Relaxed structures from a DFT study of Y on Hf's site in HfSiO4 (I41/amd)

They can include metastable forms and reference structures, such as a clean host or a free molecule. Learned potentials proposed many of the starting structures, and made any amorphous part.

A periodic cell (Hf29O120Si30Y, net moment 1 μB), relaxed in HSEsol:
180
Lattice="9.8199 3.2733 8.8908 3.2733 -9.8199 -8.8908 -3.2733 9.8199 -8.8908" pbc="T T T"
O -0.018 1.2 -15.903
O 1.201 -3.273 -14.412
O 1.195 0.002 -13.769
Hf 3.266 -0.02 -13.382
Si 0.01 3.251 -13.332
O 3.279 -2.07 -12.977
O 3.319 2.049 -12.927
O -0.003 2.051 -12.249
O 0.044 4.451 -12.241
Si 3.273 -3.269 -11.887
Si 3.342 3.258 -11.874
O 2.041 -0.059 -11.513
O 4.469 0.007 -11.474
O -2.069 6.532 -11.43
O 2.024 -3.236 -10.88
O 4.52 -3.243 -10.878
O 2.106 3.186 -10.781
O 4.512 3.357 -10.782
Si 3.233 0.048 -10.461
Si 3.275 -6.591 -10.375
Hf -0.037 3.254 -10.367
Hf 6.568 3.28 -10.374
O 6.532 -1.193 -9.964
O 0.015 1.203 -9.956
O 6.511 1.215 -9.961
O 0.013 5.325 -9.959
O 3.056 1.455 -9.623
O 3.274 -7.815 -9.324
O 3.275 -5.427 -9.28
O 3.259 5.375 -9.299
O 3.289 -0.948 -9.226
Y 3.272 -3.255 -8.9
Si 0.012 -0.005 -8.882
Si 6.517 0.008 -8.885
Hf 3.3 3.389 -8.859
Si 0.001 6.535 -8.886
O 1.11 -3.262 -8.503
O 5.433 -3.26 -8.5
O 1.218 3.298 -8.49
O 5.338 3.275 -8.473
O 7.748 3.266 -8.484
O 5.346 -6.553 -7.81
O 1.216 0.016 -7.796
O 7.731 -0.005 -7.819
O 5.308 0.051 -7.805
O -1.211 6.532 -7.82
O 1.21 6.539 -7.815
Hf 3.272 -6.546 -7.419
Si 6.591 -3.27 -7.402
Si 0.013 3.269 -7.413
Si 6.551 3.273 -7.404
Hf 3.273 6.581 -7.389
Hf 3.261 -0.062 -7.287
O 3.28 2.054 -7.06
O 9.803 2.056 -7
O 3.281 4.484 -6.985
O 3.278 -4.537 -6.909
O 3.268 -2.044 -6.879
O -0.004 8.608 -6.359
O 6.562 -4.475 -6.32
O 6.553 -2.061 -6.324
O 0.004 2.061 -6.342
O 6.554 2.067 -6.333
O 0.003 4.474 -6.343
O 6.538 4.481 -6.335
Hf 6.542 -6.544 -5.938
Si 3.274 -3.311 -5.885
Hf 6.553 0.005 -5.919
Si 3.275 3.244 -5.942
Si 9.804 3.272 -5.938
Hf -0.004 6.536 -5.933
Hf 6.551 6.55 -5.924
O 4.493 -6.593 -5.505
O 2.059 0.014 -5.472
O 4.481 0.012 -5.474
O 8.609 -0.011 -5.529
O 8.609 6.526 -5.494
O 2.071 6.551 -5.519
O 4.481 6.556 -5.525
O 8.617 -3.283 -4.854
O 2.067 3.239 -4.875
O 4.478 3.233 -4.87
O 8.6 3.277 -4.859
O 2.062 9.818 -4.856
O 2.064 -3.302 -4.812
O 4.485 -3.288 -4.815
Hf 6.548 -3.266 -4.44
Si 3.271 -0.003 -4.403
Si 9.813 -0.006 -4.448
Hf 0 3.269 -4.448
Hf 6.538 3.274 -4.447
Si 3.278 6.549 -4.443
O 0.002 5.332 -4.06
O 6.519 -5.342 -4.021
O 6.549 -1.204 -4.031
O -0.011 1.197 -4.036
O 6.553 1.209 -4.037
O 6.53 5.336 -4.035
O 6.542 7.751 -4.031
O 9.839 -5.336 -3.374
O 3.272 -1.218 -3.351
O 9.801 -1.215 -3.381
O 9.777 1.21 -3.39
O 3.291 5.329 -3.39
O 3.302 7.761 -3.38
O 3.27 1.205 -3.344
Hf 9.829 -3.269 -2.962
Si 0.003 -0.011 -2.964
Si 6.548 0.006 -2.96
Hf 3.267 3.276 -2.964
Hf 9.792 3.256 -2.977
Si 6.533 6.543 -2.963
Hf 3.272 9.818 -2.967
Hf 3.272 -3.284 -2.947
O 7.756 -3.267 -2.552
O 11.889 -3.29 -2.562
O 1.206 3.253 -2.568
O 5.332 3.273 -2.559
O 7.742 3.28 -2.555
O 5.333 9.821 -2.552
O 5.34 -3.259 -2.542
O 1.21 -0.021 -1.895
O 5.332 0.005 -1.897
O 7.748 0.008 -1.885
O 5.338 6.546 -1.883
O 7.752 6.541 -1.897
Si 6.55 -3.235 -1.483
Hf 3.268 -0.002 -1.47
Hf 9.823 0.001 -1.477
Si 6.535 3.279 -1.483
Hf 3.264 6.552 -1.474
Si 6.539 9.81 -1.478
O 9.828 -4.48 -1.067
O 3.272 -2.076 -1.063
O 9.813 -2.069 -1.076
O 3.268 2.066 -1.065
O 9.818 2.073 -1.077
O 3.276 4.478 -1.081
O 6.545 -2.045 -0.401
O 6.532 2.076 -0.41
O 6.551 4.484 -0.41
O 6.542 8.604 -0.405
O 6.536 11.013 -0.404
Si 9.82 -3.27 0.003
Hf 6.531 0.018 -0.004
Si 3.272 3.279 -0.001
Hf 6.553 6.544 0.005
Hf 6.543 13.076 0.001
O 2.057 -0.006 0.406
O 4.469 0.004 0.402
O 8.546 0.007 0.434
O 4.541 6.545 0.438
O 8.625 6.534 0.403
O 8.604 -3.273 1.068
O 11.017 -3.28 1.086
O 4.481 3.286 1.072
O 8.618 3.265 1.074
Si 3.265 0.001 1.471
Si 9.769 0.003 1.485
Hf 6.546 3.279 1.48
Hf 6.538 9.811 1.481
O 6.529 -1.196 1.898
O 6.522 1.221 1.896
O 6.57 5.335 1.897
O 6.562 7.752 1.897
O 3.273 1.205 2.545
O 9.796 -1.205 2.563
O 9.81 1.207 2.566
Si 6.541 0.014 2.965
Hf 9.805 3.27 2.973
Si 6.554 6.543 2.967
O 5.334 3.29 3.378
O 7.75 3.265 3.371
O 7.748 0.016 4.037
O 7.759 6.547 4.039
Hf 9.817 -0.005 4.45
Si 6.545 3.277 4.446
O 9.82 2.057 4.855
O 6.535 2.07 5.52
O 8.614 3.248 6.996

A periodic cell (Hf29O120Si30Y, charge -1), relaxed in HSEsol:
180
Lattice="9.8199 3.2733 8.8908 3.2733 -9.8199 -8.8908 -3.2733 9.8199 -8.8908" pbc="T T T"
O -0.002 1.201 -15.893
O 1.203 -3.273 -14.408
O 1.204 -0.001 -13.747
Hf 3.27 0.001 -13.336
Si 0 3.267 -13.335
O 3.272 -2.062 -12.956
O 3.281 2.073 -12.924
O 0.003 2.064 -12.255
O -0.001 4.477 -12.264
Si 3.273 -3.273 -11.879
Hf 0 -0.003 -11.854
Si 3.276 3.284 -11.855
O 2.066 0.024 -11.453
O 4.478 0.021 -11.452
O -2.067 6.543 -11.436
O 2.018 -3.273 -10.883
O 4.528 -3.274 -10.883
O 2.067 3.297 -10.787
O 4.486 3.299 -10.786
Si 3.274 -6.603 -10.373
Si 3.272 0.056 -10.373
Hf 0.007 3.272 -10.376
Hf 6.546 3.273 -10.373
O 6.556 -1.2 -9.971
O 0.004 1.21 -9.959
O 6.54 1.21 -9.962
O -0.001 5.339 -9.962
O 3.271 -7.827 -9.324
O 3.275 -5.446 -9.275
O 3.27 -1.101 -9.275
O 3.274 1.28 -9.324
O 3.278 5.353 -9.295
Y 3.273 -3.273 -8.89
Si -0.001 -0.001 -8.889
Si 6.546 0 -8.891
Hf 3.277 3.294 -8.885
Si 0 6.546 -8.89
O 1.101 -3.276 -8.506
O 5.445 -3.271 -8.506
O 1.214 3.279 -8.481
O 5.341 3.281 -8.48
O 7.751 3.265 -8.48
O 5.347 -6.557 -7.81
O 1.199 0.01 -7.81
O 5.347 0.011 -7.81
O 7.756 -0.005 -7.822
O -1.208 6.547 -7.819
O 1.207 6.546 -7.819
Hf 3.273 -6.541 -7.412
Si 6.602 -3.273 -7.408
Hf 3.273 -0.006 -7.412
Si 0.008 3.27 -7.409
Si 6.546 3.273 -7.407
Hf 3.274 6.554 -7.405
O 3.275 2.072 -7.002
O 9.816 2.058 -6.992
O 3.277 4.488 -6.992
O 3.272 -4.529 -6.898
O 3.273 -2.018 -6.898
O 6.567 -4.478 -6.329
O 6.57 -2.067 -6.328
O -0.001 2.066 -6.334
O 6.552 2.067 -6.335
O 0.003 4.48 -6.344
O 6.54 4.479 -6.335
O -0.004 8.613 -6.344
Hf 6.543 -6.543 -5.925
Si 3.273 -3.273 -5.901
Hf 0.002 -0.004 -5.925
Hf 6.544 -0.001 -5.927
Si 3.276 3.273 -5.927
Si 9.816 3.274 -5.927
Hf 0 6.546 -5.929
Hf 6.549 6.547 -5.927
O 4.487 -6.573 -5.506
O 2.058 0.026 -5.506
O 4.488 0.028 -5.505
O 8.61 -0.004 -5.526
O 2.069 6.546 -5.517
O 8.605 6.518 -5.505
O 4.482 6.55 -5.526
O 8.62 -3.281 -4.857
O 2.068 3.274 -4.856
O 4.483 3.265 -4.855
O 8.61 3.281 -4.855
O 2.06 9.819 -4.851
O 2.062 -3.274 -4.825
O 4.484 -3.273 -4.825
Hf 6.547 -3.271 -4.445
Si 3.273 0.006 -4.445
Si 9.813 0 -4.445
Hf 0.002 3.272 -4.445
Hf 6.546 3.273 -4.445
Si 3.279 6.547 -4.445
O 0 5.335 -4.065
O 6.546 -5.334 -4.039
O 6.545 -1.205 -4.034
O -0.008 1.2 -4.033
O 6.554 1.21 -4.035
O 6.538 5.337 -4.035
O 6.547 7.751 -4.034
O 9.825 -5.34 -3.373
O 3.273 -1.204 -3.373
O 9.793 -1.215 -3.384
O 3.269 1.209 -3.364
O 9.791 1.215 -3.385
O 3.301 5.332 -3.385
O 3.299 7.761 -3.384
Hf 3.273 -3.273 -2.961
Hf 9.823 -3.271 -2.965
Si 6.547 0.003 -2.963
Hf 3.272 3.276 -2.963
Si 6.546 6.543 -2.963
Hf 3.269 9.817 -2.965
O 7.754 -3.274 -2.556
O 11.888 -3.295 -2.561
O 1.206 3.249 -2.562
O 5.34 3.267 -2.555
O 7.752 3.279 -2.555
O 5.339 9.82 -2.556
O 5.34 -3.27 -2.546
O 1.206 -0.024 -1.896
O 5.331 0.004 -1.898
O 7.747 0.002 -1.888
O 5.345 6.545 -1.888
O 7.761 6.543 -1.898
Si 6.549 -3.265 -1.48
Hf 3.265 0.001 -1.485
Hf 9.825 0 -1.478
Si 6.546 3.273 -1.483
Hf 3.267 6.547 -1.478
Si 6.543 9.811 -1.48
O 9.825 -4.484 -1.071
O 3.273 -2.066 -1.071
O 9.809 -2.074 -1.08
O 3.268 2.063 -1.068
O 9.809 2.074 -1.08
O 3.284 4.473 -1.08
O 6.541 -2.059 -0.409
O 6.538 2.068 -0.41
O 6.554 4.478 -0.41
O 6.551 8.605 -0.409
O 6.541 11.013 -0.404
Si 9.82 -3.274 0
Hf 6.525 0.004 -0.005
Si 3.273 3.274 0.001
Hf 6.567 6.542 -0.005
Hf 6.542 13.072 0.006
O 2.059 -0.006 0.409
O 4.466 0.005 0.405
O 8.539 0.001 0.434
O 4.553 6.545 0.434
O 8.626 6.541 0.405
O 8.609 -3.269 1.069
O 11.019 -3.284 1.081
O 4.483 3.279 1.072
O 8.609 3.267 1.072
Si 3.264 0.003 1.481
Si 9.763 -0.001 1.483
Hf 6.546 3.273 1.483
Hf 6.545 9.812 1.486
O 6.522 -1.206 1.897
O 6.52 1.213 1.897
O 6.572 5.334 1.897
O 6.57 7.753 1.897
O 9.795 -1.207 2.563
O 3.273 1.207 2.556
O 9.798 1.205 2.562
Si 6.536 0.003 2.965
Si 6.557 6.543 2.965
O 5.339 3.279 3.374
O 7.753 3.268 3.374
O 7.746 0.008 4.034
O 7.759 6.547 4.04
Hf 9.819 -0.003 4.446
Si 6.546 3.273 4.446
O 9.82 2.06 4.851
O 6.541 2.066 5.518
Si 9.816 3.263 5.927
O 8.607 3.247 6.995
